Relaxed structures from a DFT study of an N dangling bond (backed by three Ga) near the interface of SiO2 on GaN(1-100)

They can include metastable forms and reference structures, such as a clean host or a free molecule. Learned potentials proposed many of the starting structures, and made any amorphous part.

A periodic cell (Ga160H7N160O140Si70, net moment 1 μB), relaxed in HSE06:
537
Lattice="12.7344 10.3688 0 -12.7344 10.3688 0 -0.7418 0.9081 25.2844" pbc="T T T"
N -1.842 4.704 0.421
N -1.839 15.072 0.423
Ga -1.829 2.727 0.598
N 4.576 4.836 0.635
Ga 1.394 8.044 0.602
N -11.271 10.031 0.608
N 1.462 10.04 0.606
Ga -1.828 13.099 0.6
N 4.574 15.205 0.635
Ga 1.393 18.409 0.609
Ga 1.405 2.759 0.69
N -5.021 4.61 0.703
Ga -1.805 7.942 0.653
Ga -4.997 8.019 0.702
Ga 7.739 8.018 0.702
N -1.883 9.895 0.651
N 10.85 9.886 0.651
Ga 1.405 13.165 0.696
N -5.019 14.979 0.703
N 1.396 15.117 0.679
Ga -1.803 18.302 0.658
Ga -8.182 8.052 0.809
Ga 4.555 8.061 0.804
N -8.11 10.006 0.833
N 4.622 10.015 0.833
Ga -8.141 13.246 0.807
Ga 4.593 13.248 0.809
N 1.391 4.687 0.877
N -5.037 9.988 0.91
N 7.697 9.988 0.91
Ga -5.003 13.066 0.945
Ga 7.731 13.066 0.945
Ga -0.218 0.228 1.503
Ga -3.4 5.365 1.547
Ga -0.281 5.442 1.478
Ga -0.214 10.609 1.501
Ga -3.395 15.731 1.548
Ga -0.252 15.793 1.477
N -0.229 2.176 1.579
Ga 2.996 5.497 1.611
N -3.392 7.313 1.63
N -0.188 7.385 1.589
N -0.224 12.559 1.58
Ga 2.969 15.848 1.6
N -3.392 17.68 1.631
N -0.185 17.745 1.593
Ga -6.564 5.424 1.655
Ga 6.175 5.426 1.654
N -6.574 7.367 1.691
N 2.923 7.43 1.675
N 6.159 7.37 1.69
Ga -9.744 10.64 1.698
Ga -3.387 10.583 1.726
Ga 9.347 10.581 1.725
Ga 2.985 10.651 1.695
N -3.33 12.527 1.728
N 9.404 12.526 1.728
N -9.746 12.588 1.691
N 2.983 12.602 1.69
N 2.92 17.789 1.677
Ga -6.587 10.636 1.84
Ga 6.147 10.638 1.841
N -6.621 12.575 1.837
N 6.114 12.576 1.838
Ga -0.224 2.822 3.416
N -3.388 4.776 3.42
N -0.236 4.787 3.361
Ga -0.202 8.009 3.427
N -0.207 9.973 3.378
Ga -0.224 13.192 3.419
N -3.385 15.144 3.421
N -0.229 15.155 3.354
N 2.972 15.179 3.439
Ga -0.202 18.373 3.429
N -0.207 20.337 3.38
Ga -3.363 2.822 3.522
Ga 2.969 2.853 3.505
N 2.98 4.811 3.45
Ga -9.793 8.022 3.506
Ga -6.576 7.998 3.527
Ga -3.384 7.972 3.468
Ga 2.943 8.028 3.506
Ga 6.159 8 3.526
Ga 9.351 7.97 3.469
N -3.383 9.93 3.527
N 9.352 9.929 3.527
N -9.768 9.979 3.506
N 2.966 9.984 3.503
Ga -3.363 13.191 3.523
Ga 2.968 13.223 3.508
N -6.579 15.171 3.496
N 6.153 15.171 3.497
N -6.585 9.948 3.613
N 6.149 9.95 3.613
Ga -6.584 13.221 3.61
Ga 6.15 13.221 3.611
Ga 1.353 5.428 4.342
Ga -1.788 15.787 4.349
Ga 1.352 15.796 4.343
N -1.773 2.18 4.412
N 1.357 2.206 4.379
Ga -4.967 5.422 4.393
Ga -1.795 5.421 4.354
Ga 4.556 5.444 4.41
N -8.194 7.387 4.427
N -4.971 7.366 4.423
N -1.777 7.37 4.39
N 1.356 7.38 4.413
N 4.541 7.389 4.427
N 7.764 7.366 4.423
Ga -11.381 10.617 4.373
Ga -1.772 10.592 4.383
Ga 1.353 10.619 4.374
Ga 10.963 10.591 4.383
N -1.773 12.55 4.413
N -4.959 12.556 4.449
N 1.357 12.575 4.382
N 7.776 12.556 4.449
Ga -4.963 15.791 4.393
Ga 4.548 15.81 4.404
N -1.777 17.737 4.391
N 1.356 17.747 4.416
Ga -8.194 10.615 4.461
Ga -4.964 10.596 4.455
Ga 4.54 10.617 4.46
Ga 7.771 10.596 4.455
N -8.196 12.571 4.46
N 4.538 12.572 4.461
Ga -1.793 2.828 6.237
Ga 1.363 2.835 6.218
N -4.972 4.785 6.234
N -1.799 4.785 6.203
N 1.364 4.792 6.194
N 4.562 4.795 6.245
Ga -1.779 8.008 6.234
Ga 1.371 8.017 6.25
N -11.366 9.974 6.214
N -1.783 9.963 6.224
N 1.368 9.973 6.214
N 10.951 9.962 6.224
Ga -1.793 13.198 6.238
Ga 1.363 13.204 6.22
N -4.971 15.154 6.234
N -1.797 15.154 6.201
N 1.364 15.16 6.194
N 4.559 15.164 6.241
Ga -1.778 18.376 6.234
Ga -8.188 8.017 6.269
Ga -4.976 8.009 6.259
Ga 4.547 8.018 6.269
Ga 7.759 8.009 6.259
N -8.189 9.967 6.276
N -4.975 9.961 6.277
N 4.546 9.968 6.276
N 7.76 9.961 6.277
Ga -8.181 13.21 6.275
Ga -4.967 13.199 6.272
Ga 4.553 13.21 6.276
Ga 7.767 13.2 6.272
Ga 1.371 18.386 6.252
Ga -0.217 5.426 7.147
Ga 2.951 5.432 7.138
N -9.785 12.564 7.146
N 2.95 12.564 7.147
Ga -0.216 15.795 7.148
Ga 2.951 15.801 7.139
N -0.214 2.191 7.155
Ga -3.378 5.42 7.155
N -6.586 7.377 7.167
N -3.368 7.372 7.157
N -0.199 7.378 7.202
N 2.952 7.385 7.201
N 6.149 7.378 7.168
Ga -9.787 10.609 7.163
Ga -6.583 10.606 7.162
Ga -3.371 10.604 7.158
Ga -0.206 10.604 7.157
Ga 2.947 10.609 7.163
Ga 6.151 10.606 7.162
Ga 9.364 10.604 7.158
N -6.571 12.564 7.165
N -3.377 12.561 7.183
N -0.215 12.56 7.156
N 6.163 12.564 7.165
N 9.357 12.561 7.182
Ga -6.567 15.796 7.154
Ga -3.376 15.789 7.154
Ga 6.165 15.795 7.152
N -3.368 17.741 7.157
N -0.199 17.747 7.203
N 2.952 17.753 7.202
Ga -0.206 20.973 7.157
Ga -0.223 2.834 8.98
N -3.381 4.783 8.997
N -0.22 4.792 8.99
N 2.954 4.794 8.971
Ga -6.591 8.014 9.005
Ga -3.363 8.015 8.987
Ga 6.144 8.014 9.005
N -9.779 9.969 8.991
N -6.589 9.965 8.983
N -3.38 9.971 8.989
N -0.205 9.964 8.989
N 2.955 9.969 8.99
N 6.145 9.965 8.983
N 9.354 9.971 8.989
Ga -9.775 13.204 8.968
Ga -6.568 13.208 8.992
Ga -3.391 13.201 9.021
Ga -0.223 13.203 8.981
Ga 2.96 13.204 8.969
Ga 6.166 13.208 8.992
Ga 9.344 13.201 9.021
N -6.563 15.161 8.993
N -3.38 15.152 8.997
N -0.221 15.161 8.991
N 2.954 15.163 8.971
N 6.171 15.161 8.992
Ga -3.363 18.383 8.987
N -0.205 20.333 8.989
Ga -0.18 8.015 9.055
Ga 2.956 8.024 9.056
Ga -0.18 18.384 9.056
Ga 2.956 18.392 9.057
N -1.8 2.199 9.938
N 1.369 2.177 9.86
Ga -4.966 5.405 9.935
Ga -1.804 5.411 9.95
Ga 4.558 5.439 9.874
Ga 1.37 5.453 9.906
N -4.969 7.358 9.858
N -1.781 7.366 9.949
N 7.765 7.358 9.859
Ga -11.356 10.58 9.935
Ga -8.184 10.592 9.906
Ga -4.996 10.622 9.872
Ga -1.788 10.607 9.907
Ga 1.379 10.58 9.934
Ga 4.55 10.592 9.906
Ga 7.738 10.622 9.872
Ga 10.947 10.607 9.907
N 1.369 12.546 9.86
N -8.169 12.553 9.864
N -4.993 12.579 9.95
N -1.8 12.568 9.939
N 4.566 12.553 9.865
N 7.741 12.579 9.95
Ga -4.965 15.773 9.935
Ga 1.37 15.822 9.907
Ga 4.558 15.807 9.874
N -1.781 17.735 9.95
N -8.185 7.389 9.978
N 4.55 7.389 9.977
Ga -1.804 15.78 9.95
N 1.4 7.398 10.077
N 1.4 17.767 10.078
Ga 1.376 2.87 11.636
Ga -4.961 8.034 11.643
Ga 7.774 8.033 11.643
Ga 1.376 13.238 11.637
N 1.361 4.832 11.715
N 4.562 4.801 11.675
N -8.202 9.957 11.724
N -5.013 9.978 11.669
N -1.786 9.952 11.721
N 4.532 9.957 11.724
N 7.722 9.978 11.669
N 10.949 9.952 11.722
Ga -8.181 13.213 11.664
Ga 4.554 13.213 11.664
N 1.361 15.201 11.716
N 4.561 15.17 11.676
Ga -1.793 2.847 11.775
N -4.946 4.775 11.796
N -1.828 4.795 11.802
Ga -8.159 8.022 11.843
Ga -1.776 8.004 11.771
Ga 4.576 8.023 11.842
N -11.35 9.931 11.757
N 1.385 9.931 11.756
Ga -5.02 13.201 11.812
Ga -1.793 13.216 11.776
Ga 7.714 13.201 11.812
N -4.946 15.144 11.796
N -1.828 15.164 11.802
Ga -1.776 18.373 11.771
Ga 1.411 8.011 12.012
Ga 1.411 18.38 12.013
N -9.785 12.594 12.514
N 2.95 12.594 12.515
N -0.164 2.146 12.611
N -6.484 7.331 12.605
N 6.251 7.331 12.604
N -3.413 7.422 12.644
Ga -3.409 10.58 12.587
Ga 9.326 10.58 12.587
N -3.396 12.514 12.636
N -0.164 12.514 12.611
N 9.339 12.514 12.636
Ga -6.588 15.743 12.649
Ga 6.147 15.743 12.649
N -3.413 17.79 12.645
Ga -0.213 5.368 12.747
Ga 2.985 5.408 12.652
Ga -6.6 10.543 12.661
Ga -0.202 10.545 12.689
Ga 6.135 10.543 12.661
Ga -9.774 10.613 12.714
Ga 2.961 10.614 12.713
N -6.642 12.507 12.72
N 6.092 12.507 12.721
Ga -0.213 15.736 12.747
Ga 2.985 15.777 12.652
Ga -0.202 20.914 12.689
Ga -3.392 5.441 12.809
Ga -3.392 15.809 12.811
N -0.242 7.323 12.903
N -0.242 17.691 12.904
N 3.103 7.367 13.099
N 3.103 17.736 13.101
H -3.367 12.783 13.619
H 9.368 12.783 13.619
O 2.884 4.442 14.149
Si 0.039 2.761 14.241
O -0.183 4.34 14.246
Si -6.36 7.964 14.249
Si 6.374 7.964 14.249
Si -3.517 8.18 14.249
O -6.638 9.532 14.18
O 6.097 9.532 14.18
O -3.574 9.773 14.182
O 9.161 9.772 14.182
H -9.849 10.278 14.196
H 2.884 10.278 14.195
Si 0.039 13.129 14.241
Si -9.841 13.227 14.156
Si 2.894 13.227 14.157
O -0.184 14.708 14.246
O -6.749 14.772 14.175
O 2.884 14.811 14.15
O 5.985 14.772 14.174
Si -3.517 18.549 14.249
O -0.228 9.613 14.261
Si -6.98 13.204 14.325
Si 5.754 13.203 14.325
O -0.229 19.982 14.261
Si -0.586 8.077 14.508
Si -0.586 18.446 14.509
O -3.271 5.049 14.589
O -3.275 15.415 14.59
O 1.508 2.297 14.776
O -8.463 12.717 14.811
O 1.508 12.666 14.776
O 4.271 12.717 14.811
O -7.522 7.075 14.937
O 5.212 7.075 14.936
Si 3.637 7.481 14.878
O -4.904 7.601 14.883
O 7.83 7.601 14.883
O -2.13 7.757 14.931
Si 3.637 17.849 14.881
O -2.13 18.125 14.932
O -1.083 1.936 15.053
O -1.081 12.301 15.054
O -6.072 12.527 15.44
O 6.661 12.527 15.441
O -9.04 8.912 15.68
O 3.694 8.913 15.676
O 2.85 6.45 15.833
O 0.159 7.389 15.755
O 2.853 16.817 15.837
O 0.159 17.758 15.755
Si -3.379 4.726 16.159
Si -3.38 15.09 16.16
O -4.839 4.148 16.498
O -4.84 14.514 16.506
Si -1.37 2.311 16.594
O -2.353 3.557 16.593
Si -1.37 12.676 16.594
O -2.354 13.921 16.591
Si -5.472 13.085 16.826
Si 7.263 13.089 16.825
O -4.494 11.866 17.151
O 8.241 11.872 17.154
O 0.028 2.732 17.266
O -3.136 5.885 17.255
Si -8.836 9.161 17.285
Si 3.898 9.161 17.282
O 0.027 13.097 17.268
O -3.131 16.249 17.256
Si 0.096 7.587 17.373
O -1.965 11.415 17.401
O 10.77 11.419 17.4
Si 0.096 17.956 17.373
Si 2.785 6.415 17.463
Si 2.785 16.784 17.467
O 0.399 9.16 17.584
O -9.94 10.29 17.645
O 2.793 10.289 17.642
O 0.401 19.53 17.582
O 1.246 6.587 17.922
O 1.244 16.956 17.923
O -9.106 7.706 17.959
O 3.632 7.705 17.954
O -7.452 9.627 18.008
O 5.283 9.629 18.001
O 3.416 5.096 18.141
O -6.442 13.343 18.073
O 6.296 13.355 18.072
O 3.415 15.466 18.149
O -1.252 7.285 18.184
Si -3.373 11.465 18.196
Si 9.362 11.464 18.196
O -1.253 17.657 18.184
Si -11.292 9.988 18.481
Si 1.443 9.985 18.481
Si -2.62 6.552 18.626
Si -2.619 16.92 18.626
Si 0.437 2.508 18.81
O -3.703 10.046 18.807
O 9.034 10.041 18.798
Si 0.436 12.873 18.812
O 1.654 3.461 19.117
O -3.789 7.535 19.14
O -11.919 11.337 19.056
O 0.817 11.334 19.059
O 1.652 13.829 19.118
O -3.791 17.901 19.137
Si 3.103 4.043 19.34
O -3.309 12.625 19.323
O 9.425 12.615 19.331
Si 3.104 14.405 19.341
O -8.575 13.207 19.406
O 4.159 13.198 19.395
Si -6.993 12.945 19.527
Si 5.742 12.947 19.522
Si -7.106 9.861 19.601
Si 5.631 9.865 19.594
O 1.85 9.006 19.673
O 1.845 19.381 19.678
O -0.774 2.94 19.764
Si -4.178 8.922 19.843
Si 8.556 8.921 19.837
O -6.697 11.401 19.834
O 6.049 11.404 19.822
O -0.773 13.308 19.767
O -2.305 5.618 19.936
O -2.302 15.991 19.938
O -5.792 9.001 20.046
O 6.942 9.002 20.041
Si -2.129 2.403 20.43
Si -2.134 12.776 20.427
O -8.421 9.579 20.525
O 4.315 9.594 20.517
O -6.33 13.793 20.744
O 6.395 13.794 20.744
O 3.111 4.72 20.795
Si -9.814 8.789 20.839
Si 2.925 8.802 20.841
O 3.12 15.069 20.803
O 3.342 7.269 20.943
O 3.328 17.62 20.924
O -1.85 11.296 20.966
O 10.9 11.292 20.968
O -4.568 5.334 21.16
O 5.48 5.819 21.224
O -3.312 9.115 21.214
O 9.423 9.117 21.208
O -4.567 15.709 21.163
O 5.479 16.191 21.23
Si -2.968 5.09 21.325
Si -2.967 15.463 21.326
O -2.635 3.511 21.482
Si 3.885 5.903 21.532
O -2.637 13.883 21.481
Si -6.038 15.163 21.546
Si 6.694 15.162 21.546
Si 3.882 16.265 21.531
O -0.674 9.011 21.774
Si -2.023 9.926 21.796
O -0.679 19.361 21.782
Si -2.021 20.289 21.795
O -10.676 9.159 22.143
O 2.061 9.191 22.137
O -2.392 5.77 22.712
O -2.388 16.139 22.715
Si 0.584 9.318 22.787
Si 0.581 19.659 22.793
O 3.497 5.79 23.109
O -12.42 10.874 23.124
O 0.313 10.904 23.113
O 3.487 16.165 23.109
O -6.027 15.054 23.169
O 6.708 15.052 23.17
O -2.211 10.429 23.314
O 10.521 10.425 23.312
O -4.523 11.047 23.836
O 8.21 11.043 23.836
O -7.306 11.072 23.898
O 5.426 11.075 23.898
O -10.104 11.254 23.857
O 2.628 11.269 23.859
O -4.462 6.607 23.959
O -4.461 16.977 23.959
Si -2.855 6.467 24.107
O -7.104 6.816 24.139
O 5.631 6.818 24.144
O 0.552 8.467 24.149
Si -2.857 16.834 24.111
O 0.554 18.801 24.156
Si -5.832 5.855 24.257
Si -2.99 11.408 24.292
Si 9.743 11.402 24.293
Si -11.636 11.65 24.269
Si 1.095 11.668 24.269
Si -5.833 16.225 24.257
O -2.646 2.594 24.374
O 0.79 2.843 24.369
Si 4.038 6.62 24.371
O -2.296 7.924 24.381
O -2.646 12.969 24.373
O 0.791 13.23 24.378
Si 4.041 16.988 24.372
O -2.292 18.29 24.381
O -9.255 8.096 24.528
O 3.48 8.098 24.527
H -5.697 8.732 24.472
H 7.039 8.733 24.472
Si -8.703 11.667 24.51
Si 4.031 11.675 24.51
Si -5.875 11.54 24.552
Si 6.859 11.539 24.553
O -8.662 13.259 24.553
O 4.079 13.267 24.554
O -5.788 13.111 24.667
O 6.951 13.11 24.668
H 0.686 16.359 24.997
